Relaxed surfaces of Cr7Zn2S6Se3 (P-31m)

Miller indices refer to the conventional cell with roughly a = 6.4 Å, c = 9.0 Å. A slab's termination, or an adsorbate's site, needn't be the most stable one. Unless it was free, the lattice is the bulk crystal's, which may come from another functional.

A (2-1-12) slab (28 Cr, 24 S, 12 Se and 8 Zn atoms), relaxed in r2SCAN:
72
Lattice="10.9247 0 0 0 10.942 0 0 0 22.1174" pbc="T T F"
Se 1.828 9.041 7.103
Se 9.097 9.041 7.103
Se 5.462 9.056 7.063
S 1.835 1.832 7.18
S 5.462 1.798 7.195
S 9.089 1.832 7.18
Cr 3.642 0.036 7.267
Cr 7.283 0.036 7.267
Cr 0 0.061 7.257
S 1.801 5.381 7.307
S 5.462 5.364 7.27
S 9.123 5.381 7.307
Cr 0 3.566 7.379
Zn 3.666 3.59 7.422
Zn 7.259 3.59 7.422
Cr 0 7.163 7.355
Cr 3.654 7.163 7.399
Cr 7.271 7.163 7.399
Cr 1.801 1.822 9.67
Cr 5.462 1.775 9.691
Cr 9.123 1.822 9.67
Zn 1.807 5.394 9.71
Zn 9.118 5.394 9.71
Cr 1.817 8.93 9.735
Cr 9.108 8.93 9.735
Cr 5.462 8.96 9.707
Cr 5.462 5.409 9.764
Se 0 10.843 9.843
S 0 3.545 9.914
S 3.667 3.569 9.862
S 7.258 3.569 9.862
S 0 7.2 9.892
S 3.67 7.207 9.9
S 7.254 7.207 9.9
Se 3.627 10.846 9.854
Se 7.297 10.846 9.854
S 1.792 5.37 12.218
S 5.462 5.376 12.225
S 9.132 5.37 12.218
S 5.462 9.032 12.204
Se 1.835 1.729 12.263
Se 5.462 1.734 12.273
Se 9.09 1.729 12.263
S 1.795 9.008 12.255
S 9.129 9.008 12.255
Cr 0 3.616 12.411
Cr 3.646 3.646 12.382
Cr 7.279 3.646 12.382
Cr 0 7.168 12.354
Zn 3.655 7.182 12.408
Zn 7.269 7.182 12.408
Cr 0 10.801 12.425
Cr 3.661 10.755 12.447
Cr 7.264 10.755 12.447
Cr 1.809 5.414 14.72
Cr 9.116 5.414 14.72
Zn 1.797 8.986 14.695
Cr 5.462 9.011 14.739
Zn 9.128 8.986 14.695
Cr 5.462 5.413 14.763
S 0 7.213 14.847
S 3.661 7.196 14.811
S 7.264 7.196 14.811
Cr 1.821 1.599 14.85
Cr 5.462 1.574 14.86
Cr 9.104 1.599 14.85
S 3.627 10.745 14.937
S 7.297 10.745 14.937
S 0 10.779 14.923
Se 3.634 3.535 15.015
Se 7.29 3.535 15.015
Se 0 3.521 15.055

A (0001) slab (28 Cr, 24 S, 12 Se and 8 Zn atoms), relaxed in r2SCAN:
72
Lattice="6.2629 0 0 0 10.9247 0 0 0 32.2038" pbc="T T F"
Zn 4.443 3.252 6.991
Zn 4.443 7.672 6.991
Cr 3.28 5.462 7.555
S 2.039 0 8.722
S 5.163 1.833 8.76
S 2.075 3.729 8.751
S 2.075 7.196 8.751
S 5.163 9.092 8.76
S 5.209 5.462 8.876
Cr 4.084 0 9.943
Cr 1.047 1.791 9.912
Cr 1.047 9.134 9.912
Cr 4.152 3.642 10.058
Cr 1.084 5.462 10.069
Cr 4.152 7.283 10.058
Se 6.226 0 11.522
Se 3.101 1.809 11.615
Se 6.257 3.619 11.632
Se 6.257 7.305 11.632
Se 3.101 9.116 11.615
Se 3.148 5.462 11.668
Cr 2.041 0 13.21
Cr 5.211 1.789 13.22
Cr 5.235 5.462 13.228
Cr 5.211 9.135 13.22
Cr 2.074 3.647 13.275
Cr 2.074 7.278 13.275
S 4.171 0 14.629
S 1.033 1.789 14.665
S 4.184 3.664 14.668
S 1.026 5.462 14.682
S 4.184 7.261 14.668
S 1.033 9.136 14.665
Cr 6.227 0 16.108
Zn 3.111 1.825 16.102
Zn 6.235 3.638 16.119
Cr 3.12 5.462 16.113
Zn 6.235 7.287 16.119
Zn 3.111 9.1 16.102
S 2.059 0 17.539
S 5.163 1.798 17.553
S 2.051 3.673 17.555
S 5.176 5.462 17.592
S 2.051 7.251 17.555
S 5.163 9.126 17.553
Cr 1.01 1.816 18.946
Cr 1.01 9.109 18.946
Cr 4.112 0 18.993
Cr 4.136 3.673 19.001
Cr 1.043 5.462 19.011
Cr 4.136 7.252 19.001
Se 6.199 0 20.553
Se 3.09 1.843 20.589
Se 6.246 3.653 20.605
Se 6.246 7.272 20.605
Se 3.09 9.082 20.589
Se 3.121 5.462 20.698
Cr 2 0 22.152
Cr 5.196 1.82 22.163
Cr 5.196 9.104 22.163
Cr 2.037 3.671 22.308
Cr 5.264 5.462 22.277
Cr 2.037 7.253 22.308
S 4.138 0 23.344
S 1.01 1.734 23.47
S 4.184 3.63 23.46
S 1.045 5.462 23.498
S 4.184 7.294 23.46
S 1.01 9.191 23.47
Cr 6.066 0 24.666
Zn 4.903 2.21 25.229
Zn 4.903 8.714 25.229

A (10-10) slab (14 Cr, 12 S, 6 Se and 4 Zn atoms), relaxed in r2SCAN:
36
Lattice="6.2629 0 0 -0.015 8.9619 0 0 0 23.3944" pbc="T T F"
Zn 4.687 0.525 6.223
Se 0.009 4.452 7.076
S 4.011 7.393 7.209
S 2.217 1.51 7.267
Cr 4.243 2.779 7.355
Cr 2 6.067 7.427
Cr 1.057 2.875 8.816
Cr 5.239 6.044 8.806
Cr 3.095 8.948 8.885
Se 3.152 4.426 8.98
S 1.038 7.5 9.062
S 5.227 1.482 9.158
S 4.176 7.475 10.636
S 2.091 1.449 10.695
Se -0.006 4.49 10.746
Cr 4.171 2.867 10.832
Cr 2.067 6.123 10.789
Zn 6.245 8.932 10.756
Cr 5.188 6.108 12.532
Zn 3.112 0.043 12.608
Cr 1.029 2.853 12.573
Se 3.102 4.486 12.617
S 5.182 1.502 12.727
S 1.004 7.528 12.667
S 4.133 7.495 14.205
S 2.058 1.475 14.301
Se 6.207 4.549 14.383
Cr 0 0.028 14.477
Cr 2.039 6.101 14.547
Cr 4.12 2.932 14.556
Cr 1.097 2.91 15.936
Cr 5.115 6.196 16.007
S 0.878 7.466 16.096
S 5.349 1.584 16.154
Se 3.086 4.525 16.288
Zn 4.674 8.452 17.14

A (11-24) slab (42 Cr, 36 S, 18 Se and 12 Zn atoms), relaxed in r2SCAN:
108
Lattice="10.9247 0 0 0 15.3895 0 0 0 23.5843" pbc="T T F"
Zn 2.561 6.102 6.412
Zn 8.364 6.102 6.412
S 0 3.013 6.735
S 3.812 2.28 7.138
S 7.113 2.28 7.138
Zn 2.184 3.797 7.065
Zn 8.741 3.797 7.065
S 0 7.809 7.228
Se 3.613 12.892 7.215
Se 7.311 12.892 7.215
S 3.636 7.931 7.287
S 7.289 7.931 7.287
Se 0 12.697 7.263
Cr 0 5.404 7.437
Cr 3.581 10.343 7.493
Cr 7.344 10.343 7.493
Cr 0 10.203 7.583
Cr 3.529 0.03 7.673
Cr 7.395 0.03 7.673
Cr 0 1.528 8.56
Cr 5.462 2.574 8.872
Cr 5.462 7.587 8.899
Cr 1.798 7.685 8.927
Cr 9.126 7.685 8.927
Cr 1.769 12.885 9.023
Cr 5.462 12.91 8.975
Cr 9.156 12.885 9.023
S 5.462 0.032 9.07
S 5.462 5.084 9.113
S 1.768 5.174 9.191
S 9.156 5.174 9.191
Se 5.462 10.275 9.217
S 1.717 15.318 9.19
S 9.208 15.318 9.19
Se 1.828 10.327 9.331
Se 9.096 10.327 9.331
Cr 3.671 5.047 10.736
Cr 7.254 5.047 10.736
S 0 2.504 10.836
S 3.752 2.526 10.785
S 7.173 2.526 10.785
Cr 0 4.998 10.818
Se 0 7.684 10.84
S 3.663 12.949 10.782
S 7.261 12.949 10.782
Zn 3.485 0.1 10.868
Zn 7.439 0.1 10.868
Se 3.648 7.706 10.883
Se 7.277 7.706 10.883
S 0 12.843 10.852
Cr 0 15.335 11.02
Cr 0 10.318 11.127
Cr 3.66 10.367 11.158
Cr 7.265 10.367 11.158
Cr 1.803 2.496 12.436
Cr 9.122 2.496 12.436
Cr 5.462 2.545 12.466
Cr 5.462 12.918 12.572
S 5.462 0.021 12.741
Se 1.814 5.157 12.71
Se 9.11 5.157 12.71
Zn 1.977 12.764 12.725
Zn 8.948 12.764 12.725
Se 5.462 5.179 12.753
Cr 5.462 7.866 12.775
S 1.711 10.337 12.808
S 9.214 10.337 12.808
S 5.462 10.359 12.757
S 1.799 15.304 12.811
S 9.125 15.304 12.811
Cr 1.792 7.816 12.857
Cr 9.133 7.816 12.857
Se 3.634 2.536 14.262
Se 7.291 2.536 14.262
Se 0 2.588 14.376
S 3.694 7.69 14.402
S 7.231 7.69 14.402
S 3.746 12.935 14.403
S 7.179 12.935 14.403
S 0 7.78 14.48
S 0 12.832 14.523
Cr 0 15.343 14.618
Cr 3.694 15.367 14.57
Cr 7.231 15.367 14.57
Cr 3.664 5.178 14.666
Cr 7.261 5.178 14.666
Cr 0 5.276 14.694
Cr 0 10.29 14.721
Cr 5.462 11.335 15.033
Cr 1.933 12.833 15.92
Cr 8.992 12.833 15.92
Cr 5.462 2.661 16.01
Cr 1.882 2.521 16.099
Cr 9.043 2.521 16.099
Cr 5.462 7.459 16.156
Se 5.462 0.166 16.33
S 1.827 4.932 16.306
S 9.098 4.932 16.306
S 5.462 5.055 16.364
Se 1.849 15.36 16.378
Se 9.075 15.36 16.378
Zn 3.278 9.066 16.528
Zn 7.647 9.066 16.528
S 1.65 10.584 16.455
S 9.274 10.584 16.455
S 5.462 9.85 16.858
Zn 2.901 6.762 17.18
Zn 8.024 6.762 17.18
